Relaxed surfaces of Te4O9 (R-3)

Miller indices refer to the conventional cell with roughly a = 9.3 Å, c = 14.5 Å. A slab's termination, or an adsorbate's site, needn't be the most stable one. Unless it was free, the lattice is the bulk crystal's, which may come from another functional.

A (0001) slab (36 O and 16 Te atoms), relaxed in r2SCAN:
52
Lattice="9.2659 0 0 -4.6329 8.0245 0 0 0 21.7317" pbc="T T F"
O -0.61 1.411 6.99
O 3.716 6.791 6.99
O -3.106 7.847 6.99
Te -1.387 3.214 7.224
Te 2.543 5.216 7.224
Te -1.156 7.619 7.224
O 3.671 1.488 7.38
O 6.142 2.435 7.38
O 4.086 4.101 7.38
O 1.291 3.575 7.736
O -2.182 5.119 7.736
O 0.892 7.355 7.736
Te 0 0 8.103
Te 4.633 2.675 8.586
O -0.936 3.222 9.066
O 2.31 5.603 9.066
O -1.375 7.224 9.066
O 7.756 0.277 9.308
O 0.994 1.169 9.308
O 5.148 6.579 9.308
Te 1.112 3.06 9.557
Te -2.539 5.532 9.557
Te 1.427 7.458 9.557
O 5.269 1.279 9.711
O 3.106 2.822 9.711
O 5.524 3.924 9.711
O -0.891 4.101 12.021
O 1.527 5.203 12.021
O -0.636 6.745 12.021
Te 3.206 0.567 12.175
Te 7.172 2.493 12.175
Te 3.521 4.965 12.175
O -0.515 1.446 12.423
O 3.639 6.855 12.423
O -3.123 7.748 12.423
O 6.007 0.801 12.666
O 2.323 2.421 12.666
O 5.569 4.802 12.666
Te 0 5.35 13.146
Te 0 0 13.629
O 3.741 0.67 13.996
O 6.815 2.905 13.996
O 3.342 4.45 13.996
O 0.547 3.923 14.352
O -1.509 5.589 14.352
O 0.962 6.537 14.352
Te 5.789 0.406 14.508
Te 2.09 2.808 14.508
Te 6.02 4.81 14.508
O 7.739 0.177 14.741
O 0.917 1.233 14.741
O 5.243 6.614 14.741
